Relaxed structures from a DFT study of these cases:
- C on O's site with added F near the interface of amorphous SiO2 on amorphous InGaZnO4 (model 2)
- C on O's site near the interface of amorphous SiO2 on amorphous InGaZnO4 (model 2)

They can include metastable forms and reference structures, such as a clean host or a free molecule. Learned potentials proposed many of the starting structures, and made any amorphous part.

A periodic cell (CGa20In20O149Si35Zn20, charge +2), relaxed in r2SCAN:
245
Lattice="11 0 0 0 11 0 0 0 26.7144" pbc="T T T"
O 1.294 6.949 0.022
In 10.97 9.058 0.028
In 8.336 5.712 0.065
Zn 8.951 1.092 0.228
O 6.956 1.38 0.185
O 3.527 9.067 0.157
Zn 10.636 3.396 0.561
O 7.208 3.906 0.572
O 6.709 6.886 0.72
O 6.79 9.446 0.926
Zn 5.849 0.104 1.006
O 9.728 10.513 0.994
Ga 2.511 10.52 1.086
O 9.807 7.752 1.234
Zn 2.724 7.602 1.253
Zn 2.296 2.596 1.65
O 3.97 6.253 1.709
Zn 10.997 6.257 1.657
O 4.173 0.051 1.818
O 9.479 2.359 1.793
O 1.438 9.14 1.776
O 0.915 4.132 1.906
O 1.556 0.873 2.092
O 9.111 5.324 2.058
In 8.548 9.152 2.23
Zn 10.508 0.72 2.436
In 7.895 3.471 2.632
In 5.756 6.678 2.578
O 3.37 3.321 3.021
O 1.381 6.749 2.959
In 2.864 5.298 3.237
O 6.535 2.049 3.362
O 7.472 7.69 3.428
Ga 4.472 10.27 3.494
O 8.871 10.809 3.498
Ga 1.494 8.504 3.598
O 6.808 5.13 3.65
O 3.423 8.772 3.744
In 0.108 3.609 3.757
Ga 8.613 6.075 3.76
O 6.261 10.204 3.828
Zn 4.739 2.416 4.013
Zn 1.863 0.739 4.12
Ga 7.32 0.674 4.336
O 0.18 1.647 4.295
O 9.223 4.112 4.397
O 4.453 6.318 4.405
O 3.757 0.648 4.506
O 0.779 9.969 4.516
O 9.87 6.952 4.712
Zn 9.992 0.115 5.107
O 1.521 4.645 5.109
Zn 6.848 8.678 5.125
Ga 5.754 5.219 5.314
Ga 3.657 7.755 5.448
O 1.715 7.77 5.549
O 8.531 1.381 5.589
O 4.564 3.713 5.588
O 4.959 9.039 6.041
In 0.183 6.296 6.123
O 8.205 9.652 6.142
Ga 2.774 3.674 6.158
O 6.595 6.806 6.187
O 6.06 1.032 6.318
In 9.015 3.253 6.387
O 7.055 4.284 6.378
Ga 0.964 9.439 6.351
In 4.245 0.091 6.54
O 2.466 1.861 6.486
O 10.891 10.957 6.862
O 3.911 6.651 6.981
O 2.532 10.005 7.125
Zn 7.759 0.415 7.243
Zn 6.085 2.794 7.18
O 9.539 5.238 7.198
Ga 0.856 1.43 7.32
Ga 7.75 5.845 7.3
O 10.831 2.92 7.489
Zn 5.427 7.785 7.548
O 10.803 8.362 7.495
Ga 8.986 8.877 7.568
O 2.737 4.151 7.94
O 7.987 2.266 8.126
O 0.986 6.083 8.191
Ga 2.884 6.005 8.322
O 8.232 7.413 8.367
O 4.283 0.589 8.708
Zn 10.988 4.455 8.661
Zn 3.263 2.467 8.756
O 8.25 10.13 8.824
O 5.327 3.194 8.928
O 7.168 5.282 9.049
O 1.61 1.143 9.066
Ga 0.548 7.757 9.202
In 2.708 10.19 9.157
O 2.457 7.921 9.294
O 5.257 8.501 9.292
Ga 8.603 2.692 9.774
Ga 5.597 4.791 9.841
O 4.107 5.902 9.787
Ga 8.656 6.207 9.836
O 0.459 9.619 10.053
Zn 9.708 10.552 10.053
O 9.423 4.38 10.168
In 5.388 1.543 10.282
O 9.912 1.469 10.256
O 10.325 6.963 10.341
In 6.955 9.046 10.326
Ga 0.681 1.86 10.472
Ga 3.995 7.728 10.525
O 1.014 3.658 10.647
O 3.584 2.569 10.773
O 7.333 2.221 11.081
O 7.742 7.142 11.182
O 3.223 9.727 11.163
O 5.932 10.803 11.338
Ga 2.774 4.063 11.387
O 8.589 9.782 11.58
Zn 10.586 4.547 11.745
O 5.76 4.803 11.711
C 2.149 5.942 11.882
O 2.702 7.063 11.95
In 1.316 9.987 11.919
O 5.225 8.084 12.004
O 1.04 1.059 12.099
In 9.407 7.895 12.382
In 7.574 0.481 12.514
O 1.038 5.782 12.534
Zn 6.928 3.531 12.584
In 6.442 6.492 12.768
In 4.532 9.911 12.829
O 2.723 3.683 13.245
O 10.424 3.646 13.537
O 8.107 4.824 13.48
O 6.31 2.022 13.558
O 0.806 8.961 13.621
O 9.152 0.786 13.737
In 1.06 2.277 13.745
Zn 0.313 7.049 13.94
O 7.789 7.663 13.887
O 2.74 10.565 13.916
O 5.856 10.653 14.215
Si 9.211 4.212 14.518
In 3.222 5.169 14.521
O 5.1 6.252 14.486
Si 1.459 9.998 14.712
Si 5.76 1.167 14.822
O 0.307 0.144 14.932
Si 9.637 0.032 15.054
O 4.261 1.63 15.243
O 8.953 9.566 15.187
O 1.904 6.642 15.26
O 8.489 3.096 15.421
Si 8.038 8.235 15.377
O 1.771 2.734 15.547
O 9.89 5.227 15.635
O 3.96 8.21 15.729
Si 5.261 7.256 15.809
O 6.512 8.243 15.96
O 6.712 1.32 16.121
Si 3.225 2.472 16.132
O 1.6 9.186 16.094
O 3.917 4.036 16.241
Si 2.474 7.84 16.265
O 9.299 0.814 16.423
Si 8.157 1.946 16.506
O 8.859 7.372 16.461
Si 9.4 5.969 17.034
O 5.146 6.233 17.056
Si 4.723 4.753 17.526
O 3.061 1.874 17.59
O 8.25 5.151 17.82
O 2.557 7.439 17.796
O 5.995 3.868 17.875
O 8.179 2.529 18.004
O 10.566 6.269 18.113
O 0.695 0.74 18.395
Si 7.493 3.895 18.515
O 3.682 4.791 18.724
Si 1.964 1.725 18.765
O 1.369 3.154 19.221
O 9.852 9.724 19.254
Si 2.569 7.872 19.366
Si 10.817 0.015 19.572
O 3.001 9.405 19.585
Si 10.822 6.539 19.715
O 2.878 1.057 19.918
O 1.099 7.507 19.894
O 7.434 3.942 20.117
Si 3.774 5.377 20.246
O 3.627 6.973 20.165
O 9.869 1.098 20.336
O 0.064 5.096 20.43
O 9.627 7.382 20.423
Si 1.192 3.94 20.631
Si 9.245 8.951 20.598
O 0.939 10.519 20.644
Si 2.538 10.618 20.568
O 5.222 5.122 20.823
O 7.652 9.008 20.945
O 2.583 4.665 21.055
Si 6.535 4.41 21.395
O 0.888 2.815 21.749
Si 9.329 0.557 21.778
O 9.777 9.948 21.822
O 7.707 0.499 21.855
O 3.164 10.6 22.024
O 7.346 5.485 22.247
Si 7.185 9.973 22.196
O 6.004 3.159 22.271
O 5.593 9.813 22.29
O 9.959 1.486 22.936
Si 4.398 10.591 23.039
Si 0.39 2.222 23.161
O 9.615 4.989 23.404
O 8.82 7.407 23.359
O 4.976 1.036 23.458
Si 8.259 5.888 23.511
Si 5.392 2.577 23.633
O 7.799 9.717 23.687
O 1.321 1.168 23.991
O 4.009 3.3 24.164
O 0.431 3.436 24.218
O 0.939 5.962 24.343
Si 8.851 8.678 24.363
O 3.847 9.863 24.362
Si 10.761 4.86 24.506
O 6.509 2.806 24.797
O 10.292 9.196 24.809
O 7.531 5.637 24.902
O 3.167 7.316 24.904
Si 3.985 8.638 25.386
Si 2.061 6.274 25.464
O 5.565 8.304 25.455
Si 1.163 1.211 25.615
Si 3.478 3.428 25.684
O 8.153 8.203 25.778
O 2.789 4.866 25.915
O 10.207 4.871 26.061
O 10.737 1.752 26.171
O 2.353 2.297 26.21
O 1.503 10.755 26.233
Si 6.358 2.844 26.411
Si 6.736 8.242 26.537
O 4.74 3.069 26.68

A periodic cell (CGa20In20O149Si35Zn20, charge +2), relaxed in r2SCAN:
245
Lattice="11 0 0 0 11 0 0 0 26.7144" pbc="T T T"
In 8.312 5.696 0.026
O 1.295 6.987 0.025
In 10.987 9.083 0.044
Zn 8.954 1.117 0.221
O 6.953 1.381 0.17
O 3.547 9.091 0.161
O 7.205 3.895 0.536
Zn 10.642 3.427 0.552
O 6.699 6.877 0.708
O 6.815 9.441 0.926
Zn 5.858 0.084 0.962
O 9.74 10.548 0.995
Ga 2.53 10.553 1.088
Zn 2.739 7.624 1.25
O 9.845 7.805 1.286
Zn 2.3 2.629 1.656
Zn 0.006 6.289 1.667
O 3.986 6.275 1.71
O 4.199 0.079 1.804
O 9.486 2.383 1.775
O 1.465 9.173 1.778
O 0.918 4.17 1.902
O 9.1 5.351 2.022
O 1.587 0.9 2.102
In 8.572 9.188 2.246
Zn 10.536 0.756 2.425
In 7.909 3.499 2.609
In 5.774 6.701 2.58
O 3.365 3.344 3.045
O 1.41 6.783 2.961
In 2.888 5.331 3.241
O 6.569 2.086 3.379
O 7.485 7.714 3.428
Ga 4.51 10.298 3.474
O 8.9 10.837 3.514
Ga 1.527 8.547 3.589
O 6.827 5.152 3.655
Ga 8.633 6.104 3.735
O 3.462 8.801 3.734
In 0.137 3.651 3.763
O 6.297 10.23 3.828
Zn 4.77 2.454 4.002
Zn 1.908 0.812 4.151
Ga 7.348 0.704 4.347
O 0.195 1.684 4.264
O 9.239 4.148 4.37
O 4.492 6.344 4.403
O 3.814 0.678 4.492
O 0.818 10.015 4.514
O 9.92 6.989 4.642
Zn 10.047 0.162 5.1
O 1.552 4.689 5.116
Zn 6.887 8.706 5.123
Ga 5.787 5.248 5.325
Ga 3.698 7.783 5.435
O 1.762 7.816 5.54
O 8.574 1.4 5.597
O 4.598 3.737 5.593
O 4.998 9.059 6.034
Ga 2.804 3.68 6.149
In 0.231 6.361 6.066
O 6.653 6.836 6.207
O 8.23 9.66 6.171
O 6.126 1.056 6.319
In 9.017 3.287 6.349
Ga 1.009 9.494 6.338
O 2.446 1.873 6.39
O 7.076 4.317 6.406
In 4.309 0.111 6.512
O 10.928 10.995 6.876
O 3.962 6.665 6.959
O 9.577 5.3 7.114
O 2.574 10.065 7.102
Zn 6.115 2.813 7.199
Zn 7.834 0.448 7.257
Ga 0.891 1.479 7.326
Ga 7.786 5.876 7.333
O 10.85 2.961 7.41
Zn 5.468 7.812 7.538
O 10.863 8.379 7.465
Ga 9.051 8.896 7.576
O 2.782 4.145 7.939
O 8.036 2.311 8.146
O 1.052 6.127 8.192
Ga 2.953 5.995 8.307
O 8.339 7.426 8.432
Zn 10.961 4.527 8.493
O 4.348 0.623 8.659
Zn 3.343 2.521 8.85
O 8.367 10.162 8.836
O 5.359 3.19 8.96
O 1.654 1.275 9.085
O 7.227 5.288 9.082
In 2.724 10.3 9.125
Ga 0.67 7.826 9.162
O 2.58 7.985 9.243
O 5.447 8.523 9.282
O 4.19 5.973 9.742
Ga 8.701 2.784 9.775
Ga 5.63 4.795 9.857
Ga 8.73 6.191 9.874
O 0.583 9.672 9.946
O 9.621 4.462 10.06
Zn 9.827 10.586 10.06
In 5.543 1.435 10.236
O 9.974 1.517 10.242
In 7.159 9.012 10.326
O 10.452 7.027 10.37
Ga 4.114 7.8 10.423
Ga 0.709 1.94 10.548
O 1.21 3.696 10.798
O 3.755 2.358 10.863
O 7.438 2.208 11.076
O 3.357 9.844 11.079
Zn 0.248 5.398 11.341
O 7.889 7.121 11.258
O 6.107 10.713 11.348
O 8.776 9.732 11.602
Ga 2.851 3.639 11.697
O 5.835 4.74 11.7
C 2.022 6.298 11.895
In 1.42 9.954 11.857
O 2.219 7.52 11.973
O 5.18 7.957 12.003
O 1.038 1.05 12.138
O 3.091 5.529 12.171
In 7.751 0.465 12.464
In 9.615 7.774 12.537
Zn 6.888 3.42 12.618
In 6.525 6.424 12.766
In 4.543 9.8 12.804
O 0.134 9.146 13.286
O 6.321 1.844 13.539
O 2.574 3.357 13.47
O 7.967 4.741 13.569
O 9.22 0.865 13.822
O 2.47 10.061 13.802
In 0.776 2.147 13.887
O 10.456 3.788 13.852
O 7.914 7.593 13.926
Zn 0.054 6 14.095
In 3.351 5.033 14.345
O 5.692 10.511 14.293
O 5.177 6.111 14.44
Si 1.07 9.678 14.53
Si 9.07 4.191 14.626
Si 5.689 1.046 14.818
O 0.21 10.942 15.108
Si 9.557 0.014 15.151
O 4.189 1.539 15.204
O 1.811 6.166 15.217
O 8.709 9.636 15.22
Si 7.901 8.245 15.408
O 8.361 3.094 15.543
O 3.727 7.946 15.542
O 1.609 2.368 15.694
O 9.679 5.338 15.692
Si 5.125 7.145 15.732
O 1.162 8.628 15.738
O 6.323 8.2 15.828
O 6.641 1.219 16.124
Si 3.129 2.338 16.124
Si 2.253 7.502 16.09
O 3.802 3.927 16.189
O 9.232 0.818 16.505
Si 8.04 1.896 16.578
O 8.645 7.463 16.608
O 5.013 6.152 16.998
Si 9.212 6.048 17.124
Si 4.603 4.658 17.465
O 3.122 1.845 17.643
O 2.379 7.368 17.671
O 5.898 3.807 17.821
O 8.107 5.146 17.863
O 8.049 2.481 18.073
O 10.424 6.301 18.15
O 0.699 0.72 18.414
Si 7.362 3.865 18.526
O 3.624 4.718 18.712
Si 1.978 1.701 18.779
O 1.371 3.13 19.229
Si 2.486 7.848 19.224
O 9.823 9.724 19.28
O 2.901 9.391 19.426
Si 10.808 0.007 19.585
Si 10.763 6.532 19.741
O 1.061 7.476 19.862
O 2.858 1.019 19.957
O 3.599 6.987 19.988
O 7.308 3.934 20.12
Si 3.726 5.4 20.191
O 9.874 1.1 20.357
O 0.009 5.07 20.41
O 9.61 7.39 20.492
Si 2.512 10.545 20.518
Si 1.17 3.944 20.618
Si 9.234 8.963 20.638
O 0.916 10.473 20.652
O 5.158 5.202 20.835
O 2.53 4.733 21.032
O 7.645 9.027 20.988
Si 6.454 4.454 21.399
Si 9.334 0.573 21.804
O 0.897 2.83 21.755
O 7.712 0.52 21.902
O 9.771 9.962 21.857
O 3.171 10.412 21.955
O 7.332 5.499 22.221
Si 7.199 9.991 22.247
O 5.914 3.211 22.273
O 5.616 9.815 22.351
O 9.972 1.506 22.954
Si 4.362 10.569 23.011
Si 0.402 2.245 23.167
O 4.842 1.068 23.357
O 9.616 5.007 23.389
O 8.806 7.414 23.36
Si 8.247 5.891 23.488
Si 5.31 2.582 23.611
O 7.819 9.734 23.736
O 1.338 1.194 23.998
O 3.956 3.326 24.176
O 0.443 3.465 24.218
O 0.939 5.993 24.343
Si 8.866 8.669 24.381
O 3.832 9.889 24.369
Si 10.762 4.887 24.493
O 6.443 2.753 24.771
O 10.31 9.176 24.825
O 7.505 5.614 24.868
O 3.179 7.334 24.915
Si 3.995 8.661 25.387
Si 2.057 6.303 25.468
O 5.581 8.338 25.452
Si 1.165 1.234 25.621
Si 3.458 3.458 25.701
O 8.173 8.161 25.791
O 2.774 4.896 25.94
O 10.201 4.896 26.045
O 10.736 1.776 26.163
O 2.339 2.326 26.231
O 1.51 10.78 26.241
Si 6.338 2.835 26.388
Si 6.747 8.239 26.537
O 4.728 3.09 26.684

A periodic cell (CGa20In20O149Si35Zn20, charge +1, net moment 1 μB), relaxed in r2SCAN:
245
Lattice="11 0 0 0 11 0 0 0 26.7144" pbc="T T T"
O 7.011 1.448 0.145
In 8.425 5.795 0.108
In 0.017 9.017 0.066
O 3.539 9.043 0.138
Zn 9.046 1.142 0.23
O 7.269 3.948 0.54
Zn 10.745 3.504 0.617
O 6.719 6.909 0.751
O 6.809 9.479 0.918
Zn 5.913 0.173 0.956
O 9.762 10.527 1.001
Ga 2.569 10.503 1.092
Zn 2.698 7.548 1.235
O 9.752 7.781 1.288
Zn 2.376 2.546 1.727
O 3.984 6.23 1.721
O 4.256 0.026 1.786
O 9.567 2.389 1.801
O 1.474 9.16 1.818
O 1.042 4.066 2.022
O 1.645 0.835 2.143
O 9.096 5.317 2.115
In 8.506 9.201 2.261
Zn 10.586 0.708 2.435
Zn 10.726 6.546 2.367
In 7.917 3.427 2.583
In 5.758 6.638 2.61
O 3.51 3.297 3.039
O 1.506 6.819 2.961
In 2.854 5.235 3.201
O 6.616 1.986 3.346
Ga 4.594 10.237 3.447
O 7.5 7.621 3.477
Ga 1.655 8.57 3.638
O 8.958 10.771 3.559
O 6.779 5.052 3.683
O 3.559 8.733 3.73
In 0.073 3.589 3.791
O 6.386 10.153 3.786
Ga 8.525 5.959 3.864
Zn 4.846 2.381 4.033
Zn 1.949 0.787 4.203
O 0.21 1.618 4.263
Ga 7.379 0.655 4.406
O 9.16 4.027 4.402
O 4.481 6.235 4.448
O 10.093 6.731 4.45
O 3.873 0.606 4.463
O 0.951 9.98 4.627
Zn 10.128 0.084 5.129
O 1.548 4.625 5.1
Zn 6.921 8.658 5.14
Ga 5.779 5.144 5.379
Ga 3.749 7.696 5.46
O 8.653 1.306 5.635
O 1.819 7.746 5.595
O 4.606 3.628 5.656
O 5.046 8.983 6.002
Ga 2.788 3.602 6.102
O 6.178 0.935 6.18
In 0.242 6.326 6.169
O 6.733 6.76 6.183
O 8.31 9.486 6.238
O 2.432 1.786 6.318
In 9.05 3.201 6.424
In 4.314 0.054 6.472
O 7.077 4.225 6.46
Ga 1.121 9.438 6.479
O 10.982 10.917 6.913
O 9.593 5.222 7.038
O 4.035 6.615 7.031
Zn 7.842 0.277 7.236
Zn 6.128 2.657 7.219
Ga 7.838 5.805 7.338
O 2.701 9.929 7.267
Ga 0.928 1.395 7.367
O 10.884 2.904 7.471
Zn 5.594 7.72 7.521
O 10.963 8.336 7.584
Ga 9.134 8.783 7.693
O 2.66 4.121 7.896
O 7.971 2.129 8.081
Ga 2.966 6.016 8.346
O 1.086 6.151 8.28
O 8.59 7.225 8.523
O 4.472 0.629 8.564
Zn 0.607 4.289 8.556
Zn 3.357 2.484 8.793
O 8.349 10.032 8.876
O 5.371 3.062 8.961
O 6.914 5.501 9.002
O 1.692 1.382 9.06
O 5.426 8.711 9.085
In 3.578 9.784 9.165
Ga 0.752 7.896 9.418
O 2.678 7.868 9.53
Ga 8.379 2.478 9.791
Ga 5.532 4.638 9.875
O 3.996 5.689 9.869
Ga 8.479 5.96 9.978
O 0.491 9.72 10.091
Zn 9.764 10.583 10.099
O 9.881 1.501 10.206
In 7.01 8.97 10.348
Ga 0.647 1.923 10.427
O 8.788 4.143 10.447
In 5.13 1.314 10.485
O 0.914 3.779 10.654
O 3.619 2.763 10.789
O 10.315 5.956 10.858
O 3.49 10.754 11.049
O 7.144 1.981 11.105
C 0.014 7.059 11.123
Ga 3.695 7.155 11.099
O 7.931 7.204 11.246
O 5.995 10.552 11.392
Ga 2.617 4.037 11.545
O 8.629 9.87 11.637
O 5.869 4.794 11.693
Zn 10.219 4.192 11.759
In 1.589 10.245 11.771
O 5.296 7.851 11.891
O 0.842 1.189 12.091
O 2.793 5.822 12.19
O 2.757 8.436 12.231
Zn 6.888 3.414 12.534
In 9.576 8.226 12.453
In 7.442 0.404 12.6
In 4.422 9.708 12.748
In 6.663 6.414 12.78
Zn 1.344 7.231 12.864
O 2.495 3.538 13.327
O 0.355 9.104 13.425
O 6.122 1.986 13.544
O 8.022 4.734 13.513
O 10.338 3.613 13.608
O 2.412 10.653 13.818
O 8.937 0.829 13.864
In 0.958 2.169 13.873
O 8.245 7.474 13.919
In 3.314 5.197 14.222
O 5.612 10.611 14.194
O 5.211 6.23 14.387
Si 9.115 4.167 14.591
Si 1.153 9.992 14.563
Si 5.551 1.129 14.796
O 2.011 6.681 14.934
O 0.12 0.181 15.015
Si 9.476 0.06 15.145
O 4.074 1.635 15.228
O 8.935 9.541 15.212
Si 8.152 8.148 15.4
O 8.364 3.059 15.482
O 3.986 8.258 15.559
O 1.588 2.638 15.707
O 9.756 5.192 15.694
Si 5.259 7.262 15.673
O 6.56 8.191 15.709
O 1.479 9.103 15.857
Si 2.464 7.841 16.009
O 6.526 1.283 16.091
Si 3.106 2.537 16.142
O 3.816 4.103 16.136
O 9.087 0.763 16.533
Si 7.951 1.908 16.54
O 8.823 7.374 16.626
O 5.1 6.289 16.953
Si 9.35 5.923 17.102
Si 4.636 4.811 17.416
O 2.524 7.486 17.572
O 3.118 2.037 17.656
O 5.902 3.928 17.801
O 8.191 5.125 17.887
O 7.967 2.482 18.041
O 10.541 6.176 18.158
O 0.729 0.833 18.404
Si 7.361 3.892 18.52
O 3.65 4.867 18.664
Si 1.999 1.815 18.797
Si 2.561 7.937 19.139
O 1.388 3.226 19.284
O 9.864 9.81 19.253
O 2.965 9.482 19.372
Si 10.852 0.085 19.567
Si 10.846 6.569 19.716
O 1.122 7.551 19.738
O 2.901 1.099 19.937
O 3.644 7.09 19.968
O 7.314 3.938 20.121
Si 3.788 5.504 20.161
O 9.932 1.167 20.369
O 9.684 7.456 20.427
O 0.107 5.178 20.519
Si 2.571 10.614 20.483
Si 9.295 9.021 20.604
O 0.973 10.531 20.61
Si 1.25 4.031 20.683
O 5.234 5.308 20.78
O 2.637 4.801 21.036
O 7.708 9.08 20.971
Si 6.465 4.486 21.395
Si 9.408 0.613 21.812
O 0.999 2.902 21.811
O 9.841 10.002 21.835
O 7.786 0.562 21.918
O 3.228 10.468 21.922
O 5.848 3.261 22.245
Si 7.259 10.033 22.24
O 7.347 5.476 22.28
O 5.671 9.883 22.333
O 10.06 1.532 22.963
Si 4.403 10.61 23.004
Si 0.482 2.28 23.204
O 4.861 1.11 23.377
O 9.63 4.987 23.425
O 8.822 7.406 23.379
Si 8.271 5.881 23.542
Si 5.304 2.636 23.615
O 7.87 9.745 23.722
O 1.411 1.227 24.037
O 3.955 3.371 24.196
O 0.49 3.486 24.264
O 0.952 6.011 24.295
O 3.876 9.904 24.349
Si 8.887 8.668 24.394
Si 10.79 4.901 24.521
O 6.464 2.824 24.747
O 3.239 7.338 24.808
O 10.329 9.165 24.846
O 7.57 5.64 24.948
Si 2.074 6.373 25.403
O 5.6 8.341 25.448
Si 4.013 8.659 25.36
Si 1.23 1.263 25.664
Si 3.48 3.526 25.731
O 8.175 8.191 25.804
O 2.767 4.96 25.938
O 10.251 4.916 26.073
O 10.809 1.822 26.209
O 2.403 2.358 26.273
O 1.554 10.799 26.261
Si 6.392 2.913 26.37
O 1.327 7.148 26.61
Si 6.747 8.253 26.552
O 4.784 3.181 26.68

A periodic cell (CGa20In20O149Si35Zn20, charge +1, net moment 1 μB), relaxed in r2SCAN:
245
Lattice="11 0 0 0 11 0 0 0 26.7144" pbc="T T T"
In 8.413 5.785 0.1
In 0.004 9.018 0.066
O 3.529 9.044 0.143
Zn 9.038 1.145 0.239
O 7.005 1.445 0.158
O 7.26 3.942 0.539
Zn 10.744 3.503 0.605
O 6.716 6.903 0.751
O 6.801 9.473 0.919
Zn 5.905 0.165 0.962
O 9.752 10.529 1.004
Ga 2.557 10.503 1.1
Zn 2.684 7.55 1.234
O 9.741 7.787 1.294
Zn 2.373 2.534 1.718
O 3.973 6.232 1.709
O 4.244 0.03 1.79
O 9.57 2.4 1.812
O 1.458 9.157 1.818
O 1.041 4.065 2.007
O 9.091 5.314 2.11
O 1.636 0.832 2.157
In 8.496 9.207 2.266
Zn 10.579 0.7 2.445
Zn 10.721 6.542 2.351
In 7.906 3.427 2.581
In 5.742 6.645 2.603
O 3.516 3.296 3.009
O 1.494 6.814 2.962
In 2.846 5.226 3.184
O 6.62 1.983 3.355
O 7.486 7.625 3.478
Ga 4.58 10.242 3.453
Ga 1.64 8.573 3.635
O 8.949 10.781 3.56
O 6.77 5.054 3.665
O 3.546 8.736 3.72
In 0.052 3.574 3.757
Ga 8.513 5.966 3.85
O 6.374 10.162 3.783
Zn 4.843 2.378 4.013
Zn 1.932 0.804 4.234
O 0.18 1.616 4.264
Ga 7.374 0.651 4.419
O 9.159 4.044 4.414
O 4.465 6.236 4.436
O 3.868 0.611 4.472
O 10.079 6.729 4.45
O 0.935 9.99 4.623
Zn 10.106 0.082 5.148
O 1.546 4.605 5.078
Zn 6.903 8.665 5.137
Ga 5.762 5.136 5.353
Ga 3.731 7.698 5.45
O 4.604 3.615 5.62
O 1.801 7.758 5.57
O 8.636 1.31 5.656
O 5.03 8.993 5.987
Ga 2.783 3.57 6.095
In 0.284 6.271 6.102
O 6.17 0.949 6.215
O 6.695 6.749 6.182
O 8.302 9.533 6.188
O 2.38 1.76 6.299
In 9.05 3.204 6.419
O 7.075 4.231 6.431
In 4.299 0.066 6.484
Ga 1.112 9.457 6.462
O 10.979 10.932 6.932
O 3.989 6.641 7.03
O 9.605 5.24 7.114
Zn 6.128 2.684 7.225
Zn 7.827 0.335 7.277
Ga 7.807 5.795 7.331
O 2.696 9.9 7.273
Ga 0.892 1.439 7.409
O 10.874 2.957 7.49
Zn 5.556 7.731 7.505
O 10.927 8.343 7.543
Ga 9.099 8.834 7.647
O 2.78 4.058 7.867
O 7.995 2.209 8.122
O 1.096 6.099 8.192
Ga 2.969 5.873 8.308
O 8.476 7.297 8.442
O 4.441 0.649 8.569
Zn 0.014 4.485 8.7
Zn 3.3 2.455 8.836
O 8.322 10.07 8.853
O 5.394 3.089 8.973
O 1.656 1.317 9.099
O 7.074 5.362 9.052
O 5.411 8.723 9.068
Ga 0.72 7.823 9.242
In 3.57 9.774 9.169
O 2.578 7.868 9.588
Ga 8.535 2.641 9.795
O 4.079 5.758 9.813
Ga 5.581 4.667 9.887
Ga 8.626 6.07 9.899
O 9.367 4.323 10.132
Zn 9.727 10.591 10.103
O 9.918 1.492 10.178
O 0.244 9.383 10.291
In 5.258 1.411 10.402
O 10.659 6.649 10.354
In 6.975 8.983 10.357
Ga 0.664 1.96 10.48
O 0.981 3.781 10.748
O 3.664 2.72 10.812
O 3.425 10.671 11.045
O 7.291 2.165 11.118
Ga 3.694 7.151 11.098
O 7.979 7.195 11.207
O 6.003 10.677 11.328
Ga 2.669 3.988 11.591
O 8.584 9.855 11.64
O 5.904 4.816 11.708
C 10.775 6.492 11.749
O 5.333 7.912 11.839
In 1.543 10.142 11.76
Zn 10.503 4.549 11.969
O 0.84 1.109 12.095
O 2.903 5.77 12.193
O 2.756 8.361 12.288
In 9.582 8.236 12.46
In 7.482 0.468 12.552
Zn 6.878 3.451 12.636
In 4.393 9.737 12.728
In 6.688 6.451 12.766
Zn 1.373 7.157 12.977
O 2.511 3.508 13.37
O 0.353 9.078 13.441
O 6.131 1.958 13.537
O 8.041 4.748 13.549
O 10.31 3.501 13.645
O 2.421 10.612 13.821
O 8.941 0.777 13.882
In 0.955 2.117 13.875
O 8.181 7.535 13.915
In 3.368 5.17 14.234
O 5.613 10.579 14.165
O 5.236 6.257 14.381
Si 9.121 4.119 14.611
Si 1.161 9.966 14.572
Si 5.561 1.084 14.788
O 2.032 6.643 14.95
O 0.132 0.154 15.029
Si 9.489 0.032 15.17
O 4.093 1.603 15.229
O 8.965 9.513 15.287
Si 8.134 8.143 15.423
O 8.306 3.046 15.495
O 3.983 8.246 15.586
O 1.597 2.577 15.712
O 9.788 5.127 15.717
Si 5.265 7.264 15.69
O 6.553 8.207 15.777
O 1.471 9.066 15.864
Si 2.467 7.815 16.027
O 6.537 1.215 16.084
Si 3.115 2.499 16.139
O 3.829 4.07 16.135
O 9.112 0.768 16.545
Si 7.942 1.876 16.549
O 8.809 7.307 16.604
O 5.096 6.26 16.946
Si 9.359 5.877 17.106
Si 4.636 4.787 17.42
O 2.516 7.457 17.588
O 3.133 2.017 17.661
O 5.901 3.91 17.818
O 8.21 5.075 17.902
O 7.94 2.435 18.055
O 10.542 6.167 18.162
O 0.733 0.812 18.402
Si 7.361 3.857 18.532
O 3.641 4.851 18.66
Si 2.004 1.797 18.794
Si 2.556 7.917 19.152
O 1.388 3.206 19.28
O 9.862 9.793 19.253
O 2.962 9.463 19.38
Si 10.852 0.069 19.564
Si 10.842 6.554 19.722
O 1.118 7.535 19.755
O 2.9 1.081 19.94
O 3.641 7.071 19.978
O 7.318 3.908 20.134
Si 3.785 5.482 20.159
O 9.931 1.152 20.363
O 9.678 7.44 20.432
O 0.105 5.159 20.519
Si 2.566 10.598 20.487
Si 9.291 9.007 20.604
O 0.969 10.515 20.612
Si 1.248 4.011 20.679
O 5.234 5.283 20.769
O 2.635 4.778 21.036
O 7.702 9.067 20.97
Si 6.464 4.47 21.396
Si 9.402 0.601 21.806
O 0.995 2.883 21.807
O 9.834 9.99 21.835
O 7.78 0.551 21.91
O 3.22 10.454 21.928
Si 7.252 10.023 22.235
O 5.845 3.252 22.253
O 7.338 5.471 22.276
O 5.664 9.874 22.331
O 10.051 1.521 22.958
Si 4.397 10.6 23.005
Si 0.473 2.269 23.2
O 4.853 1.101 23.379
O 9.622 4.983 23.418
O 8.816 7.401 23.378
Si 8.262 5.877 23.537
Si 5.297 2.625 23.619
O 7.861 9.739 23.72
O 1.399 1.217 24.038
O 3.949 3.363 24.198
O 0.48 3.478 24.257
O 0.946 6.005 24.293
Si 8.879 8.665 24.392
O 3.871 9.898 24.353
Si 10.782 4.895 24.513
O 6.456 2.809 24.752
O 3.229 7.333 24.816
O 10.321 9.162 24.846
O 7.559 5.632 24.942
Si 2.063 6.367 25.405
Si 4.004 8.655 25.366
O 5.591 8.334 25.454
Si 1.219 1.257 25.664
Si 3.471 3.52 25.731
O 8.168 8.185 25.802
O 2.756 4.952 25.938
O 10.242 4.912 26.066
O 10.798 1.819 26.208
O 2.394 2.351 26.271
O 1.541 10.796 26.268
Si 6.382 2.905 26.374
O 1.312 7.141 26.611
Si 6.742 8.249 26.553
O 4.775 3.175 26.682
